Relaxed surfaces of IrLiSn2 (Fm-3m)

Miller indices refer to the conventional cell with roughly a = 6.4 Å. A slab's termination, or an adsorbate's site, needn't be the most stable one. Unless it was free, the lattice is the bulk crystal's, which may come from another functional.

A (210) slab (14 Ir, 14 Li and 28 Sn atoms), relaxed in r2SCAN:
56
Lattice="8.0164 0 0 -2.6721 11.9501 0 0 0 24.5651" pbc="T T F"
Li 4.635 4.862 7.063
Sn -0.504 5.391 7.351
Sn 6.349 2.557 7.462
Li 2.85 11.739 7.633
Li 1.119 7.827 7.693
Li -0.243 10.769 7.897
Ir 3.768 2.126 8.346
Sn 2.237 4.313 8.39
Ir -1.664 7.642 8.364
Sn 5.04 10.031 8.393
Sn 1.093 1.216 8.567
Sn 3.742 7.107 8.692
Ir 2.533 9.55 9.48
Ir -0.093 3.554 9.621
Sn 3.989 0.039 10.001
Sn -0.08 8.956 10.036
Sn 5.255 3.099 10.261
Sn 6.618 5.885 10.251
Li 2.533 2.493 10.711
Li 5.247 8.36 10.803
Ir -1.283 11.359 10.894
Ir 4.016 5.412 11.146
Sn 4.033 10.858 11.353
Sn 1.339 4.841 11.55
Sn 2.565 7.719 11.461
Sn -0.047 1.712 11.563
Li 1.286 10.245 12.128
Ir 5.344 1.195 12.283
Ir 0 7.17 12.283
Li 6.73 4.095 12.437
Sn 2.719 0.678 13.002
Sn -1.339 9.499 13.015
Sn 5.451 6.622 13.104
Sn 3.983 3.482 13.212
Ir 4.001 8.928 13.419
Ir 1.283 2.981 13.671
Li 2.769 5.98 13.762
Li -2.533 11.847 13.854
Sn 1.399 8.455 14.314
Sn 2.762 11.241 14.304
Sn 0.08 5.384 14.529
Sn 6.7 2.351 14.564
Ir 0.093 10.786 14.944
Ir 5.483 4.79 15.085
Sn 4.275 7.233 15.874
Sn 1.579 1.174 15.998
Ir 6.92 0.264 16.219
Sn 2.976 4.31 16.172
Ir 1.664 6.698 16.201
Sn -2.237 10.027 16.175
Li 0.243 3.571 16.668
Li 5.166 2.601 16.932
Li -1.119 6.513 16.872
Sn 1.668 11.783 17.103
Sn 0.504 8.949 17.214
Li 3.381 9.478 17.502

A (111) slab (8 Ir, 8 Li and 16 Sn atoms), relaxed in r2SCAN:
32
Lattice="4.6283 0 0 0 8.0164 0 0 0 29.4358" pbc="T T F"
Li 0 2.75 7.184
Sn 0 5.468 7.993
Sn 2.314 1.275 8.062
Ir 0 0.035 9.24
Ir 2.314 3.959 9.289
Sn 2.314 6.652 9.826
Sn 0 2.688 9.997
Li 2.314 1.289 10.86
Li 0 5.378 10.852
Sn 2.314 4.015 11.938
Sn 0 8.011 11.908
Ir 2.314 6.676 12.837
Ir 0 2.681 12.879
Sn 2.314 1.329 13.755
Sn 0 5.35 13.773
Li 0 0.025 14.709
Li 2.314 3.983 14.727
Sn 0 2.679 15.681
Sn 2.314 6.675 15.663
Ir 2.314 1.327 16.557
Ir 0 5.349 16.598
Sn 2.314 4.014 17.527
Sn 0 8.009 17.498
Li 0 2.719 18.576
Li 2.314 6.647 18.584
Sn 2.314 1.32 19.438
Sn 0 5.373 19.61
Ir 0 0.05 20.147
Ir 2.314 3.973 20.196
Sn 0 2.733 21.374
Sn 2.314 6.557 21.442
Li 2.314 1.259 22.252

A (331) slab (14 Ir, 14 Li and 28 Sn atoms), relaxed in r2SCAN:
56
Lattice="9.2565 0 0 2.3141 10.087 0 0 0 24.8312" pbc="T T F"
Li 4.662 3.124 7.24
Sn 2.223 1.73 7.54
Sn 7.025 1.614 7.578
Sn 4.649 8.845 7.714
Li 6.9 7.077 7.808
Li 2.383 7.094 7.864
Sn 9.256 8.675 8.116
Ir 0.021 0.074 8.262
Ir 4.629 0.107 8.276
Sn 9.247 5.33 8.899
Sn 4.653 5.411 9.008
Ir 2.368 3.72 9.556
Ir 6.904 3.709 9.581
Sn 9.261 2.265 9.758
Sn 4.634 2.19 9.888
Li 2.292 0.48 10.08
Li 6.987 0.536 10.175
Sn 2.338 8.926 10.561
Sn 6.924 8.924 10.556
Ir 4.63 7.362 11.126
Ir 9.251 7.428 11.054
Sn 2.288 5.884 11.156
Sn 6.966 5.875 11.194
Li 4.617 4.401 11.664
Li 9.263 4.353 11.653
Sn 2.315 2.638 12.055
Sn 6.945 2.645 12.075
Ir 9.265 1.078 12.375
Ir 4.619 1.045 12.456
Sn 4.628 9.573 12.776
Sn 9.254 9.565 12.757
Li 2.326 7.809 13.167
Li 6.936 7.858 13.178
Sn 9.232 6.336 13.638
Ir 2.312 4.849 13.706
Sn 4.654 6.327 13.675
Ir 6.948 4.782 13.778
Sn 4.604 3.285 14.27
Sn 9.275 3.286 14.276
Li 6.898 1.588 14.656
Li 2.336 1.644 14.751
Sn 2.308 10.02 14.943
Sn 6.938 9.945 15.074
Ir 4.575 8.491 15.276
Ir 9.294 8.502 15.25
Sn 2.29 6.799 15.824
Sn 6.952 6.88 15.933
Ir 4.607 2.049 16.57
Ir 9.255 2.017 16.555
Sn 6.942 3.536 16.715
Li 4.559 5.116 16.967
Li 9.299 5.133 17.023
Sn 2.293 3.365 17.117
Sn 2.405 0.394 17.291
Sn 6.86 0.51 17.253
Li 2.281 9.086 17.591

A (221) slab (10 Ir, 10 Li and 20 Sn atoms), relaxed in r2SCAN:
40
Lattice="4.6283 0 0 0 13.8848 0 0 0 25.2289" pbc="T T F"
Sn 2.314 1.803 7.192
Sn 2.314 12.696 7.673
Li 2.314 6.941 7.769
Ir 0 0.168 8.048
Li 0 11.059 7.964
Sn 0 5.375 8.23
Ir 2.314 3.992 9.019
Sn 2.314 9.383 9.248
Sn 0 2.454 9.335
Li 2.314 0.737 9.835
Ir 0 7.665 10.06
Sn 0 13.012 10.44
Sn 2.314 6.281 10.492
Li 0 4.741 10.963
Ir 2.314 11.513 11.162
Sn 0 10.031 11.389
Sn 2.314 3.093 11.565
Ir 0 1.537 12.051
Li 2.314 8.633 12.056
Sn 2.314 13.872 12.545
Sn 0 6.955 12.684
Ir 2.314 5.405 13.178
Li 0 12.195 13.173
Sn 0 3.849 13.664
Sn 2.314 10.796 13.84
Ir 0 9.314 14.067
Li 2.314 2.201 14.265
Sn 0 0.661 14.737
Sn 2.314 7.815 14.789
Ir 2.314 13.162 15.169
Li 0 6.205 15.394
Sn 2.314 4.488 15.894
Sn 0 11.444 15.981
Ir 0 2.95 16.21
Sn 2.314 1.567 16.999
Ir 2.314 6.775 17.181
Li 2.314 9.768 17.265
Li 0 0.002 17.46
Sn 0 8.131 17.556
Sn 0 5.139 18.037

A (111) slab (4 Ir, 4 Li and 8 Sn atoms), relaxed in r2SCAN with the first 6 atoms held:
16
Lattice="4.6283 0 0 -2.3141 4.0082 0 0 0 28.4911" pbc="T T F"
Ir 0 2.672 11.884
Sn 2.314 1.336 12.828
Li 0 0 13.773
Sn 0 2.672 14.718
Ir 2.314 1.336 15.663
Sn 0 0 16.607
Sn 2.314 1.336 7.112
Ir 0 0 8.317
Sn 0 2.672 8.889
Li 2.314 1.336 9.952
Sn 0 0 10.962
Li 0 2.672 17.678
Sn 2.314 1.336 18.555
Ir 0 0 19.275
Sn 0 2.672 20.512
Li 2.314 1.336 21.426

A (221) slab (10 Ir, 10 Li and 20 Sn atoms), relaxed in r2SCAN with the first 16 atoms held:
40
Lattice="4.6283 0 0 0 13.8848 0 0 0 25.7743" pbc="T T F"
Li 0 4.628 10.978
Ir 2.314 11.571 10.978
Sn 2.314 3.086 11.524
Sn 0 10.028 11.524
Ir 0 1.543 12.069
Li 2.314 8.485 12.069
Sn 2.314 0 12.614
Sn 0 6.942 12.614
Ir 2.314 5.4 13.16
Li 0 12.342 13.16
Sn 0 3.857 13.705
Sn 2.314 10.799 13.705
Li 2.314 2.314 14.251
Ir 0 9.257 14.251
Sn 0 0.771 14.796
Sn 2.314 7.714 14.796
Sn 2.314 1.65 7.209
Sn 2.314 12.496 7.936
Ir 0 0.096 8.033
Li 0 10.748 8.031
Sn 0 5.445 8.23
Ir 2.314 3.877 9.001
Sn 0 2.406 9.28
Sn 2.314 9.249 9.276
Li 2.314 0.701 9.899
Ir 0 7.733 10.06
Sn 2.314 6.248 10.308
Sn 0 13.007 10.431
Ir 2.314 13.167 15.193
Li 0 6.195 15.365
Sn 2.314 4.514 15.842
Sn 0 11.537 15.931
Ir 0 3.04 16.281
Sn 2.314 1.518 17.001
Li 2.314 9.985 16.963
Ir 2.314 6.733 17.23
Sn 0 8.346 17.242
Li 0 13.845 17.508
Sn 0 5.424 18.074
Li 2.314 3.918 18.594

A (110) slab (7 Ir, 7 Li and 14 Sn atoms), relaxed in r2SCAN:
28
Lattice="4.6283 0 0 0 6.5453 0 0 0 28.2048" pbc="T T F"
Li 0 3.273 6.293
Sn 2.314 1.581 7.057
Sn 2.314 4.964 7.057
Ir 0 0 7.477
Li 2.314 0 9.417
Sn 0 1.708 9.453
Sn 0 4.838 9.453
Ir 2.314 3.273 9.611
Ir 0 0 11.82
Sn 2.314 1.619 11.794
Li 0 3.273 11.775
Sn 2.314 4.926 11.794
Li 2.314 0 14.102
Sn 0 1.65 14.102
Ir 2.314 3.273 14.102
Sn 0 4.895 14.102
Ir 0 0 16.384
Sn 2.314 1.619 16.411
Li 0 3.273 16.429
Sn 2.314 4.926 16.411
Ir 2.314 3.273 18.594
Li 2.314 0 18.787
Sn 0 1.708 18.751
Sn 0 4.838 18.751
Ir 0 0 20.728
Sn 2.314 1.581 21.148
Sn 2.314 4.964 21.148
Li 0 3.273 21.912
